Relaxed point defects in AgCuHgGeTe4 (I-4)

Each is one defect in a periodic cell, named by the atoms that it adds and removes. Nearby atoms may have rearranged, and its site needn't be the most stable one. Unless it was free, the lattice is the bulk crystal's, which may come from another functional.

Pd in place of one Ag atom (Ag5Cu6Ge6Hg6PdTe24, charge +2, atomic moments summing to 2.3 μB), loosely relaxed in r2SCAN:
48
Lattice="-9.488 3.1627 -6.0769 -3.1627 9.488 6.0769 3.1627 9.488 -6.0769" pbc="T T T"
Hg -6.283 9.481 -9.127
Ge -3.174 12.634 -9.135
Hg -6.35 15.816 -9.122
Te -7.911 7.76 -7.52
Te -4.738 11.251 -7.511
Te -7.926 14.056 -7.507
Cu -6.38 6.29 -6.11
Cu -6.362 12.635 -6.088
Cu -0.028 12.615 -6.097
Ag -3.21 9.458 -6.048
Ag -9.489 15.807 -6.048
Te -7.819 4.666 -4.73
Te 1.494 7.967 -4.717
Te -4.938 14.238 -4.665
Te -4.975 7.865 -4.629
Te -7.739 11.035 -4.634
Te -1.418 11.024 -4.646
Te -7.7 17.36 -4.643
Ge 0.018 9.488 -3.056
Hg -3.184 12.652 -3.051
Hg -3.156 6.332 -3.017
Ge -6.331 9.477 -3.036
Hg -9.48 12.651 -3.036
Ge -6.293 15.802 -3.032
Hg -3.141 18.957 -3.022
Te -1.554 14.394 -1.451
Te -1.512 1.73 -1.373
Te -4.761 4.559 -1.443
Te -7.919 8.09 -1.44
Te -1.552 8.092 -1.445
Te -4.774 10.901 -1.432
Te -11.112 10.953 -1.355
Te -7.882 14.414 -1.44
Te -4.75 17.224 -1.407
Ag -6.319 6.339 0.016
Ag -0.012 6.316 0.015
Cu -9.51 9.513 0
Cu -3.186 9.499 -0.034
Ag -6.31 12.685 0.028
Cu -3.123 15.827 -0.018
Te -1.792 4.751 1.416
Te -4.536 7.891 1.432
Te -8.062 11.085 1.44
Te -1.769 11.062 1.435
Te -4.519 14.244 1.444
Ge -3.133 12.644 3.045
Ge -3.148 6.336 3.057
Pd -3.182 9.485 6.051

Pd in place of one Ag atom (Ag11Cu12Ge12Hg12PdTe48, charge -1), relaxed in r2SCAN:
96
Lattice="-9.488 -9.488 -6.0769 9.488 -9.488 -6.0769 6.3253 -6.3253 12.1538" pbc="T T T"
Te 1.699 -17.482 -10.845
Hg 0.058 -15.854 -9.17
Te 1.593 -20.365 -7.546
Te -4.739 -14.033 -7.522
Te 1.598 -14.045 -7.524
Ag 3.153 -22.126 -6.091
Cu -0.003 -18.965 -6.112
Ag 3.172 -15.805 -6.078
Cu -6.345 -12.629 -6.109
Cu -0.003 -12.649 -6.094
Cu 6.342 -12.631 -6.085
Ag -3.168 -9.49 -6.058
Ag 3.163 -9.493 -6.076
Te 7.781 -10.977 -4.762
Te 4.924 -20.567 -4.662
Te 1.388 -17.365 -4.66
Te -1.402 -14.249 -4.656
Te 4.94 -14.231 -4.652
Te 1.392 -11.052 -4.651
Te -4.945 -11.045 -4.639
Te -1.391 -7.922 -4.649
Te 4.936 -7.938 -4.645
Hg 3.16 -18.977 -3.061
Hg 9.426 -12.614 -3.095
Ge 6.349 -9.522 -3.063
Ge -6.353 -9.447 -3.064
Hg 3.17 -6.342 -3.056
Ge -0.01 -15.816 -3.045
Ge 6.321 -15.809 -3.041
Hg 3.161 -12.658 -3.035
Hg -3.177 -12.646 -3.044
Ge 0 -9.488 -3.041
Hg -3.162 -6.314 -3.029
Te 7.881 -8.087 -1.464
Te -1.559 -17.212 -1.429
Te 4.757 -17.208 -1.442
Te 1.546 -14.423 -1.434
Te 7.885 -14.421 -1.441
Te -1.556 -10.886 -1.431
Te 4.756 -10.891 -1.435
Te -4.754 -8.089 -1.438
Te 1.556 -8.097 -1.431
Te -1.553 -4.545 -1.446
Te 4.82 -23.609 -1.328
Ag 6.322 -18.979 -0.001
Cu -3.156 -15.818 0.006
Cu 3.163 -15.807 -0.012
Cu 9.496 -15.805 -0.014
Ag -0.016 -12.665 0.031
Ag 6.319 -12.652 0.006
Cu -3.153 -9.481 -0.01
Cu 3.165 -9.485 -0.006
Ag -0.005 -6.315 0.003
Ag 6.317 -6.326 -0.012
Te 4.56 -20.544 1.429
Te 1.77 -17.411 1.427
Te 8.094 -17.406 1.417
Te 4.555 -14.212 1.436
Te 10.884 -14.203 1.427
Te 1.77 -11.086 1.43
Te 8.092 -11.076 1.417
Te -1.766 -7.88 1.433
Te 4.556 -7.883 1.432
Te 1.77 -4.752 1.423
Te -1.779 -14.22 1.465
Ge 3.162 -18.982 3.024
Ge 9.486 -18.972 3.035
Hg 6.329 -15.821 3.038
Ge 3.162 -12.648 3.044
Ge 9.488 -12.642 3.024
Hg 6.323 -9.492 3.04
Ge 3.159 -6.315 3.036
Hg -0.028 -15.875 3.086
Hg 12.681 -15.76 3.08
Ge -3.213 -12.677 3.06
Hg -0.014 -9.5 3.051
Te 4.714 -17.583 4.638
Te 11.055 -17.584 4.631
Te 1.604 -14.049 4.639
Te 7.931 -14.041 4.635
Te -1.619 -11.274 4.636
Te 11.064 -11.272 4.632
Te 1.604 -7.722 4.642
Te 4.721 -11.252 4.654
Te 4.728 -4.939 4.65
Pd 15.803 -15.812 6.075
Cu -0.022 -12.679 6.061
Cu 12.663 -12.666 6.061
Cu 6.333 -12.646 6.069
Ag 3.158 -9.484 6.113
Ag 9.497 -9.499 6.076
Te 1.368 -11.064 7.504
Te 7.73 -11.052 7.511
Te 4.933 -7.919 7.531
Ge 6.361 -9.457 9.137
Te 7.814 -8.017 10.824

Pd in place of one Ag atom (Ag11Cu12Ge12Hg12PdTe48, atomic moments summing to 0.8 μB), relaxed in r2SCAN:
96
Lattice="-9.488 -9.488 -6.0769 9.488 -9.488 -6.0769 6.3253 -6.3253 12.1538" pbc="T T T"
Te 1.666 -17.464 -10.839
Hg 0.024 -15.839 -9.143
Te 1.584 -20.378 -7.527
Te -4.745 -14.032 -7.508
Te 1.602 -14.049 -7.519
Cu 0.007 -18.968 -6.09
Ag 3.179 -15.803 -6.077
Cu -0.001 -12.655 -6.089
Cu 6.352 -12.634 -6.081
Ag -3.165 -9.49 -6.06
Ag 3.16 -9.501 -6.068
Pd 9.471 -9.501 -6.075
Te 4.919 -20.569 -4.662
Te -1.4 -14.257 -4.657
Te 7.797 -10.995 -4.726
Te 1.402 -17.364 -4.648
Te 4.946 -14.225 -4.645
Te 1.391 -11.058 -4.645
Te -4.944 -11.045 -4.64
Te -1.388 -7.926 -4.649
Te 4.933 -7.948 -4.636
Hg 9.454 -12.652 -3.064
Ge -6.377 -9.478 -3.07
Hg 3.159 -18.982 -3.044
Ge -0.011 -15.819 -3.038
Ge 6.321 -15.816 -3.039
Hg -3.166 -12.658 -3.04
Hg 3.154 -12.654 -3.026
Ge 0.002 -9.491 -3.038
Ge 6.347 -9.522 -3.048
Hg -3.164 -6.336 -3.036
Hg 3.169 -6.338 -3.038
Te -1.564 -4.559 -1.451
Te -1.555 -17.222 -1.423
Te 4.76 -17.209 -1.434
Te 1.552 -14.431 -1.431
Te 7.882 -14.426 -1.428
Te -1.559 -10.888 -1.431
Te 4.762 -10.898 -1.426
Te -4.778 -8.103 -1.449
Te 1.559 -8.102 -1.428
Te 7.885 -8.099 -1.444
Te 4.835 -23.592 -1.328
Ag 6.325 -18.98 0
Cu 3.163 -15.812 -0.003
Cu 9.499 -15.808 -0.008
Ag -0.009 -12.665 0.021
Ag 6.322 -12.658 0.019
Ag 12.64 -12.648 -0.007
Cu -3.161 -9.484 -0.014
Cu 3.168 -9.488 -0.005
Ag -0.007 -6.321 -0.001
Ag 6.314 -6.328 -0.011
Cu 3.136 -3.137 -0.014
Te 4.554 -20.532 1.438
Te 1.766 -17.417 1.428
Te 8.095 -17.41 1.424
Te 4.554 -14.215 1.441
Te 10.895 -14.218 1.442
Te 1.771 -11.09 1.425
Te 8.101 -11.089 1.427
Te -1.773 -7.884 1.425
Te 4.557 -7.887 1.434
Te 1.767 -4.763 1.422
Te -1.776 -14.22 1.453
Ge 3.152 -18.978 3.041
Ge 9.49 -18.982 3.033
Hg 6.324 -15.822 3.046
Ge -3.2 -12.672 3.046
Ge 3.159 -12.65 3.045
Ge 9.49 -12.655 3.04
Hg -0.005 -9.503 3.037
Hg 6.323 -9.493 3.041
Ge 3.159 -6.326 3.038
Hg -0.029 -15.868 3.065
Hg 12.69 -15.789 3.074
Te 4.716 -17.59 4.647
Te 11.058 -17.586 4.641
Te 1.601 -14.061 4.637
Te 7.93 -14.052 4.647
Te -1.617 -11.266 4.626
Te 11.083 -11.293 4.643
Te 1.597 -7.728 4.642
Te 4.724 -4.943 4.649
Te 4.722 -11.26 4.652
Cu -0.035 -12.69 6.047
Cu 12.676 -12.685 6.09
Cu 6.334 -12.649 6.071
Ag 3.143 -9.501 6.1
Ag 9.51 -9.514 6.068
Cu 6.33 -6.332 6.079
Te 1.36 -11.087 7.498
Te 7.734 -11.053 7.508
Te 4.926 -7.932 7.514
Ge 6.346 -9.477 9.127
Te 7.815 -8.038 10.8

Au in place of one Hg atom (Ag12AuCu12Ge12Hg11Te48, charge -1), relaxed in r2SCAN:
96
Lattice="-9.488 -9.488 -6.0769 9.488 -9.488 -6.0769 6.3253 -6.3253 12.1538" pbc="T T T"
Ag 0.017 -18.957 -12.121
Te 1.687 -17.349 -10.654
Au -0.016 -15.819 -9.094
Te 1.524 -14.101 -7.568
Te 1.608 -20.36 -7.52
Te -4.712 -14.037 -7.512
Cu -0.01 -18.956 -6.114
Ag 3.135 -15.778 -6.104
Cu -0.004 -12.662 -6.114
Cu -6.317 -12.64 -6.09
Cu 6.328 -12.646 -6.084
Ag 3.159 -9.494 -6.049
Te 4.931 -20.568 -4.656
Te 1.393 -17.367 -4.657
Te 4.924 -14.251 -4.66
Te -1.398 -14.25 -4.655
Te 1.377 -11.063 -4.656
Te -4.938 -11.034 -4.642
Te 7.711 -11.038 -4.643
Te -1.394 -7.919 -4.649
Te 4.941 -7.931 -4.645
Hg -3.169 -12.651 -3.052
Ge -6.361 -9.448 -3.069
Hg 3.154 -18.964 -3.042
Ge 0.001 -15.809 -3.044
Ge 6.318 -15.805 -3.039
Hg 3.17 -12.637 -3.039
Hg 9.483 -12.634 -3.04
Ge 0.006 -9.484 -3.045
Ge 6.361 -9.452 -3.01
Hg -3.184 -6.326 -3.042
Hg 3.19 -6.326 -3.038
Te 7.946 -8.033 -1.483
Te 4.763 -23.534 -1.429
Te -1.557 -17.21 -1.436
Te 4.774 -17.213 -1.427
Te 1.561 -14.418 -1.436
Te 7.886 -14.42 -1.433
Te -1.556 -10.879 -1.44
Te 4.774 -10.873 -1.439
Te -4.784 -8.095 -1.438
Te 1.565 -8.09 -1.436
Te -1.564 -4.555 -1.441
Cu 3.179 -22.125 0.01
Ag 0.006 -18.979 0.004
Cu -3.155 -15.81 -0.008
Cu 3.169 -15.81 -0.01
Cu 9.494 -15.81 -0.004
Ag 0 -12.645 0.012
Ag 6.319 -12.649 0.012
Ag 12.644 -12.645 -0.001
Cu -3.163 -9.479 -0.024
Cu 3.171 -9.48 -0.01
Ag -0.005 -6.323 0.006
Ag 6.339 -6.345 -0.021
Ag 6.293 -18.994 0.052
Te 1.777 -17.415 1.431
Te 8.099 -17.415 1.431
Te -1.766 -14.209 1.441
Te 4.555 -14.212 1.441
Te 10.878 -14.201 1.436
Te 1.773 -11.079 1.431
Te 8.097 -11.07 1.414
Te -1.776 -7.881 1.431
Te 4.562 -7.878 1.427
Te 1.771 -4.755 1.427
Te 4.611 -20.608 1.491
Ge 3.189 -19.012 3.006
Hg 0.019 -15.825 3.043
Hg 6.331 -15.826 3.045
Ge 3.151 -12.655 3.048
Ge -3.172 -12.646 3.04
Ge 9.484 -12.633 3.041
Hg -0.014 -9.499 3.044
Hg 6.324 -9.495 3.034
Ge 3.157 -6.328 3.035
Ge 9.442 -19.003 3.072
Hg 12.636 -15.821 3.058
Te 4.707 -17.586 4.63
Te 11.035 -17.593 4.646
Te 7.934 -14.045 4.648
Te 4.717 -11.257 4.648
Te 11.062 -11.262 4.649
Te 1.598 -7.724 4.644
Te 4.718 -4.938 4.645
Te 1.576 -14.025 4.666
Te -1.617 -11.256 4.653
Ag 3.156 -15.807 6.072
Cu -0.057 -12.666 6.111
Cu 6.332 -12.644 6.068
Ag 3.147 -9.496 6.103
Te 1.365 -11.045 7.519
Te 7.723 -11.047 7.514
Te 4.932 -7.921 7.506
Ge 6.329 -9.482 9.117
Te 7.879 -8.088 10.73

Ga in place of one Ge atom (Ag12Cu12GaGe11Hg12Te48, charge -1), relaxed in r2SCAN:
96
Lattice="-9.488 -9.488 -6.0769 9.488 -9.488 -6.0769 6.3253 -6.3253 12.1538" pbc="T T T"
Ag -0.002 -18.972 -12.149
Te 1.766 -17.411 -10.715
Hg -0.006 -15.815 -9.094
Te 1.603 -20.376 -7.52
Te -4.725 -14.035 -7.516
Te 1.596 -14.031 -7.497
Cu 0.014 -18.982 -6.078
Ag -3.166 -15.801 -6.065
Ag 3.158 -15.812 -6.072
Cu -6.322 -12.643 -6.074
Cu -0.013 -12.632 -6.078
Cu 6.319 -12.645 -6.065
Ag -3.166 -9.482 -6.067
Ag 3.155 -9.485 -6.057
Te 1.386 -17.364 -4.654
Te -1.378 -14.259 -4.658
Te 4.93 -20.575 -4.638
Te 4.924 -14.244 -4.638
Te -4.922 -11.053 -4.634
Te 1.393 -11.052 -4.635
Te 7.718 -11.043 -4.639
Te -1.387 -7.923 -4.648
Te 4.935 -7.923 -4.641
Hg 3.128 -18.934 -3.083
Hg -3.108 -12.693 -3.079
Ga 0.001 -15.814 -3.035
Ge 6.317 -15.811 -3.034
Hg 3.121 -12.691 -2.983
Hg 9.494 -12.656 -3.04
Ge -6.32 -9.493 -3.04
Ge 0.001 -9.49 -3.033
Ge 6.33 -9.48 -3.024
Hg -3.159 -6.332 -3.038
Hg 3.159 -6.32 -3.037
Te 4.761 -23.526 -1.428
Te -1.558 -17.196 -1.422
Te 4.759 -17.203 -1.43
Te 1.551 -14.427 -1.421
Te 7.883 -14.416 -1.434
Te -1.561 -10.88 -1.43
Te 4.761 -10.878 -1.438
Te -4.764 -8.093 -1.437
Te 1.562 -8.095 -1.429
Te 7.887 -8.098 -1.411
Te -1.571 -4.553 -1.421
Cu 3.163 -22.13 0.005
Ag 6.327 -18.972 -0.002
Cu 3.168 -15.795 0.003
Cu 9.486 -15.803 0.002
Ag -6.321 -12.651 -0.001
Ag 0.002 -12.657 0.003
Ag 6.322 -12.642 0.004
Cu -3.166 -9.488 -0.003
Cu 3.164 -9.487 0.003
Ag -0.004 -6.326 0.005
Te 4.558 -20.528 1.441
Te 1.771 -17.408 1.411
Te 8.096 -17.407 1.433
Te -1.778 -14.219 1.419
Te 4.562 -14.201 1.443
Te 10.883 -14.205 1.438
Te 1.77 -11.086 1.437
Te 8.095 -11.085 1.431
Te -1.774 -7.888 1.437
Te 4.559 -7.889 1.435
Te 1.776 -4.768 1.428
Ge 3.157 -18.955 3.038
Ge 9.483 -18.976 3.045
Hg 0.001 -15.814 3.022
Hg 6.328 -15.796 3.043
Hg 12.641 -15.819 3.049
Ge -3.162 -12.657 3.033
Ge 3.168 -12.642 3.048
Ge 9.495 -12.634 3.045
Hg 0.005 -9.489 3.039
Ge 3.175 -6.323 3.044
Hg 6.368 -9.446 3.078
Te 4.725 -17.563 4.634
Te 1.599 -14.043 4.642
Te -1.605 -11.261 4.642
Te 4.73 -11.247 4.64
Te 11.058 -11.249 4.646
Te 1.599 -7.707 4.647
Te 4.731 -4.93 4.646
Te 11.037 -17.584 4.657
Te 7.938 -14.033 4.651
Cu -0.004 -12.651 6.077
Cu 6.326 -12.642 6.074
Ag 3.155 -9.49 6.075
Ag 9.482 -9.483 6.068
Cu 6.307 -6.345 6.082
Te 1.39 -11.05 7.512
Te 7.715 -11.044 7.515
Te 4.913 -7.928 7.527
Ge 6.32 -9.488 9.126
Te 7.885 -8.092 10.723

Ni in place of one Cu atom (Ag6Cu5Ge6Hg6NiTe24, charge +1, atomic moments summing to 1.7 μB), relaxed in r2SCAN:
48
Lattice="-9.488 3.1627 -6.0769 -3.1627 9.488 6.0769 3.1627 9.488 -6.0769" pbc="T T T"
Hg -6.366 9.458 -9.129
Ge -3.178 12.659 -9.095
Te -7.941 7.714 -7.498
Te -4.81 11.254 -7.493
Te -7.888 14.007 -7.471
Cu -6.337 6.322 -6.086
Ag -3.187 9.505 -6.076
Ni -6.301 12.688 -6.05
Ag -9.477 15.805 -6.07
Ag -3.17 15.81 -6.077
Te 1.4 7.914 -4.663
Te -1.376 11.038 -4.652
Te -7.715 11.066 -4.718
Te -7.719 4.717 -4.643
Te -4.931 7.908 -4.649
Te -4.936 14.238 -4.632
Te -7.722 17.388 -4.649
Hg -3.15 6.319 -3.051
Ge -6.296 9.504 -3.062
Hg -9.494 12.666 -3.055
Hg -9.474 6.323 -3.041
Ge 0.008 9.458 -3.041
Hg -3.127 12.625 -3.041
Ge -6.335 15.841 -3.029
Te -7.883 8.12 -1.453
Te -1.56 1.768 -1.435
Te -4.755 4.569 -1.43
Te -1.575 8.092 -1.44
Te -11.071 10.894 -1.444
Te -4.762 10.904 -1.423
Te -7.895 14.415 -1.444
Te -1.559 14.42 -1.439
Te -4.758 17.235 -1.419
Cu -3.171 3.165 -0.016
Ag -0.03 6.314 0.012
Cu -9.489 9.488 -0.015
Cu -3.178 9.482 -0.009
Ag -12.642 12.649 -0.004
Ag -6.342 12.647 0.013
Cu -3.171 15.813 -0.013
Te -1.772 4.733 1.448
Te -4.564 7.88 1.436
Te -1.781 11.084 1.416
Te -4.556 14.206 1.429
Te -8.121 11.08 1.452
Ge -3.153 6.326 3.034
Hg -6.318 9.499 3.035
Ge -3.166 12.644 3.034

Ni in place of one Cu atom (Ag6Cu5Ge6Hg6NiTe24, atomic moments summing to 0.9 μB), relaxed in r2SCAN:
48
Lattice="-9.488 3.1627 -6.0769 -3.1627 9.488 6.0769 3.1627 9.488 -6.0769" pbc="T T T"
Ag -6.323 12.658 -12.143
Hg -6.338 9.473 -9.121
Ge -3.176 12.643 -9.118
Hg -6.338 15.815 -9.115
Te -7.938 7.726 -7.501
Te -4.821 11.298 -7.494
Te -7.837 14.014 -7.468
Cu -6.339 6.331 -6.083
Ag -9.492 9.498 -6.056
Ag -3.201 9.522 -6.084
Ni -6.333 12.645 -6.057
Ag -9.456 15.797 -6.067
Ag -3.17 15.798 -6.053
Te 1.395 7.911 -4.656
Te -1.381 11.049 -4.65
Te -7.702 11.067 -4.68
Te -4.96 14.22 -4.687
Te -7.72 4.731 -4.642
Te -4.946 7.927 -4.642
Te -7.704 17.379 -4.632
Hg -9.485 12.638 -3.054
Hg -3.171 12.648 -3.069
Hg -3.162 6.329 -3.037
Ge -6.335 9.492 -3.034
Ge 0.028 9.486 -3.037
Ge -6.316 15.804 -3.035
Te -1.56 1.774 -1.442
Te -4.765 4.568 -1.441
Te -7.888 8.08 -1.434
Te -1.563 8.097 -1.446
Te -11.084 10.892 -1.426
Te -4.754 10.88 -1.432
Te -7.901 14.424 -1.44
Te -1.561 14.4 -1.437
Te -4.764 17.24 -1.416
Cu -3.173 3.17 -0.02
Cu -9.486 9.484 -0.017
Cu -3.17 9.473 -0.001
Ag -6.327 12.65 -0.013
Cu -3.17 15.812 -0.019
Te -1.773 4.754 1.43
Te -4.558 7.873 1.438
Te -8.099 11.078 1.427
Te -1.775 11.079 1.422
Te -4.561 14.212 1.428
Ge -3.154 6.32 3.042
Hg -6.322 9.496 3.029
Ge -3.161 12.652 3.028

Ni in place of one Cu atom (Ag6Cu5Ge6Hg6NiTe24, charge +2, atomic moments summing to 0.9 μB), loosely relaxed in r2SCAN:
48
Lattice="-9.488 3.1627 -6.0769 -3.1627 9.488 6.0769 3.1627 9.488 -6.0769" pbc="T T T"
Hg -6.378 9.459 -9.153
Ge -3.185 12.663 -9.087
Te -7.932 7.721 -7.502
Te -4.83 11.253 -7.502
Te -7.878 14.013 -7.47
Cu -6.334 6.325 -6.084
Ag -3.197 9.511 -6.088
Ni -6.303 12.686 -6.052
Cu -0.012 12.65 -6.085
Ag -9.484 15.805 -6.079
Ag -3.178 15.813 -6.086
Te -7.719 4.717 -4.655
Te -4.935 7.92 -4.656
Te 1.391 7.923 -4.675
Te -1.386 11.038 -4.658
Te -7.718 11.069 -4.733
Te -7.731 17.386 -4.657
Te -4.945 14.243 -4.643
Hg -9.478 6.319 -3.061
Hg -3.159 6.318 -3.071
Ge -6.303 9.512 -3.057
Hg -3.135 12.635 -3.059
Hg -9.5 12.663 -3.079
Ge 0.006 9.465 -3.036
Ge -6.338 15.847 -3.025
Te -7.898 8.119 -1.461
Te -1.59 8.092 -1.45
Te -7.908 14.412 -1.457
Te -1.573 1.766 -1.441
Te -4.749 4.576 -1.43
Te -11.064 10.904 -1.445
Te -4.756 10.917 -1.427
Te -1.571 14.419 -1.446
Te -4.754 17.244 -1.421
Ag -0.036 6.314 -0.001
Cu -9.493 9.487 -0.008
Cu -3.184 9.483 -0.007
Ag -6.35 12.648 0.007
Cu -3.177 15.813 -0.012
Te -1.775 4.742 1.442
Te -4.568 7.879 1.429
Te -8.124 11.087 1.449
Te -1.785 11.092 1.407
Te -4.56 14.206 1.421
Ge -3.158 6.33 3.042
Hg -6.324 9.495 3.022
Ge -3.171 12.647 3.039
Ag -3.159 9.488 6.066

Sb in place of one Te atom (Ag6Cu6Ge6Hg6SbTe23, charge +1), relaxed in r2SCAN:
48
Lattice="-9.488 3.1627 -6.0769 -3.1627 9.488 6.0769 3.1627 9.488 -6.0769" pbc="T T T"
Hg -6.349 9.642 -9.132
Ge -3.158 12.648 -9.107
Hg -6.349 15.768 -9.129
Te -7.787 7.662 -7.617
Te -4.722 11.268 -7.471
Te -7.946 14.041 -7.486
Ag -9.408 9.314 -6.12
Ag 3.134 9.463 -6.069
Cu -6.429 12.568 -6.108
Cu -6.42 6.366 -5.971
Ag -3.175 9.568 -5.955
Cu -0.025 12.62 -6.026
Ag -9.459 15.816 -6.023
Te -7.72 4.669 -4.651
Te -7.712 10.906 -4.655
Te -7.776 17.558 -4.712
Te -4.871 7.846 -4.63
Te 1.321 7.973 -4.639
Te -1.441 11.117 -4.519
Sb -5.35 14.038 -4.346
Hg -9.534 12.638 -3.211
Ge -6.127 16.256 -3.183
Hg -3.154 6.276 -2.96
Ge -6.298 9.391 -2.998
Ge -0.06 9.491 -2.993
Hg -3.243 12.845 -3.048
Ge 0.018 15.806 -3.01
Te -7.479 14.31 -1.94
Te -11.065 10.973 -1.482
Te -1.53 1.824 -1.397
Te -4.782 4.507 -1.362
Te -1.525 8.006 -1.364
Te -7.968 8.05 -1.411
Te -4.729 10.805 -1.421
Te -1.535 14.446 -1.357
Te -4.687 17.413 -1.332
Ag -6.272 6.373 -0.087
Cu -9.491 9.601 -0.057
Cu -3.208 9.369 0.002
Ag -6.277 12.638 -0.045
Cu -3.197 15.837 -0.014
Te -1.774 4.745 1.441
Te -8.063 11.138 1.411
Te -1.829 11.078 1.354
Te -4.564 14.223 1.433
Te -4.612 7.852 1.518
Ge -3.156 12.646 3.005
Hg -6.284 9.625 3.065

Sb in place of one Te atom (Ag12Cu12Ge12Hg12SbTe47, charge -1), relaxed in r2SCAN:
96
Lattice="-9.488 -9.488 -6.0769 9.488 -9.488 -6.0769 6.3253 -6.3253 12.1538" pbc="T T T"
Ag 0.005 -18.971 -12.147
Te 1.769 -17.404 -10.718
Hg -0.001 -15.819 -9.074
Te 1.605 -20.388 -7.52
Te -4.718 -14.05 -7.504
Te 1.63 -14.049 -7.493
Ag -3.139 -15.809 -6.057
Cu 0.006 -12.661 -6.08
Cu -6.314 -12.646 -6.079
Cu 6.345 -12.637 -6.086
Ag -3.159 -9.491 -6.064
Ag 3.148 -9.497 -6.073
Ag 3.178 -22.118 -6.044
Ag 3.189 -15.792 -6.024
Sb 1.355 -17.336 -4.854
Te -1.381 -7.923 -4.651
Te 4.912 -7.914 -4.668
Te 4.926 -20.551 -4.6
Te -1.39 -14.243 -4.618
Te 4.96 -14.227 -4.634
Te 1.395 -11.059 -4.639
Te -4.93 -11.044 -4.629
Te 7.719 -11.031 -4.639
Hg 2.959 -18.803 -3.211
Ge 0.052 -15.879 -3.102
Ge 6.313 -15.82 -3.016
Hg -3.148 -12.667 -3.038
Hg 3.143 -12.688 -3.008
Hg 9.486 -12.665 -3.044
Ge -6.327 -9.477 -3.03
Ge 0.004 -9.492 -3.038
Ge 6.299 -9.472 -3.042
Hg -3.161 -6.335 -3.043
Hg 3.161 -6.324 -3.042
Te 4.775 -23.532 -1.435
Te -1.55 -17.181 -1.429
Te 4.757 -17.227 -1.445
Te 1.526 -14.433 -1.438
Te 7.894 -14.421 -1.436
Te -1.561 -10.873 -1.427
Te 4.761 -10.894 -1.43
Te -4.757 -8.088 -1.428
Te 1.56 -8.096 -1.43
Te 7.879 -8.124 -1.42
Te -1.56 -4.558 -1.437
Cu 3.176 -22.135 -0.005
Ag 6.319 -18.982 0.002
Cu -3.16 -15.806 -0.004
Cu 3.154 -15.818 -0.039
Cu 9.5 -15.803 -0.007
Ag 6.306 -12.68 0.013
Ag -0.003 -12.648 0.01
Cu -3.167 -9.493 0.004
Cu 3.171 -9.484 -0.005
Cu 9.458 -9.538 -0.016
Ag -0.009 -6.329 0.013
Te 4.563 -20.541 1.448
Te 1.77 -17.417 1.415
Te 8.089 -17.397 1.41
Te -1.763 -14.214 1.435
Te 4.529 -14.226 1.433
Te 10.887 -14.204 1.439
Te 1.772 -11.083 1.434
Te 8.076 -11.117 1.439
Te -1.778 -7.883 1.442
Te 4.567 -7.888 1.436
Te 1.78 -4.772 1.422
Ge 3.158 -18.973 3.04
Ge 9.471 -18.958 3.035
Hg 0.006 -15.822 3.026
Hg 6.316 -15.811 3.036
Hg 12.645 -15.813 3.045
Ge -3.166 -12.642 3.026
Ge 3.167 -12.646 3.043
Hg -0.008 -9.491 3.036
Ge 3.171 -6.326 3.041
Ge 9.5 -12.643 3.062
Hg 6.364 -9.464 3.062
Te 4.727 -17.592 4.646
Te 11.047 -17.587 4.646
Te 1.607 -14.047 4.645
Te 7.92 -14.05 4.639
Te -1.599 -11.268 4.644
Te 11.073 -11.261 4.638
Te 4.728 -11.249 4.645
Te 1.601 -7.718 4.64
Te 4.713 -4.928 4.659
Ag 9.492 -9.492 6.048
Cu 0.009 -12.649 6.073
Cu 6.333 -12.641 6.069
Ag 3.159 -9.485 6.089
Te 1.39 -11.04 7.517
Te 7.723 -11.038 7.507
Te 4.931 -7.918 7.514
Ge 6.325 -9.486 9.116
Te 7.89 -8.099 10.724

One Cu vacancy (Ag6Cu5Ge6Hg6Te24), relaxed in r2SCAN+rVV10:
47
Lattice="-9.4378 3.1459 -6.029 -3.1459 -9.4378 6.029 12.5837 25.1673 0" pbc="T T T"
Ag -9.429 3.141 -6.004
Te -7.671 4.718 -4.592
Te -4.892 7.887 -4.613
Te -1.398 17.266 -4.618
Te 1.421 20.457 -4.619
Hg -3.259 12.678 -3.097
Hg 3.239 18.788 -3.118
Ge -6.286 3.114 -3.016
Hg -3.15 6.29 -3.018
Ge 0.002 15.716 -3.01
Hg -9.365 0.109 -2.919
Te -7.919 1.959 -1.354
Te -4.737 4.546 -1.424
Te -1.554 8.029 -1.422
Te -1.581 14.324 -1.431
Te 1.575 17.139 -1.443
Te 4.708 20.651 -1.448
Te 7.83 23.453 -1.391
Te 1.585 10.657 -1.339
Ag -6.387 0.083 -0.093
Ag 0.049 12.55 -0.094
Ag 6.286 18.883 -0.059
Cu -9.452 -3.12 -0.01
Cu -3.145 3.154 0.008
Cu -3.141 9.433 0.001
Cu 3.132 15.713 -0.005
Cu 9.429 22.031 0.005
Ag 0.045 6.364 0.117
Ag 6.236 12.495 0.113
Te -1.776 -1.544 1.445
Te -4.593 1.587 1.405
Te -1.721 4.72 1.441
Te 1.941 7.892 1.357
Te 4.332 10.987 1.364
Te 1.7 14.173 1.443
Te 4.553 17.307 1.393
Te 8.043 20.418 1.41
Ge -3.18 0.055 3.016
Ge 3.093 6.255 3.023
Ge 3.152 12.619 3.01
Hg 6.295 15.725 3.015
Ge 9.463 18.873 3.012
Hg -0.092 3.033 3.112
Te -4.697 -7.683 4.611
Te -1.603 -4.854 4.616
Te 1.57 4.835 4.636
Te 4.701 7.657 4.584
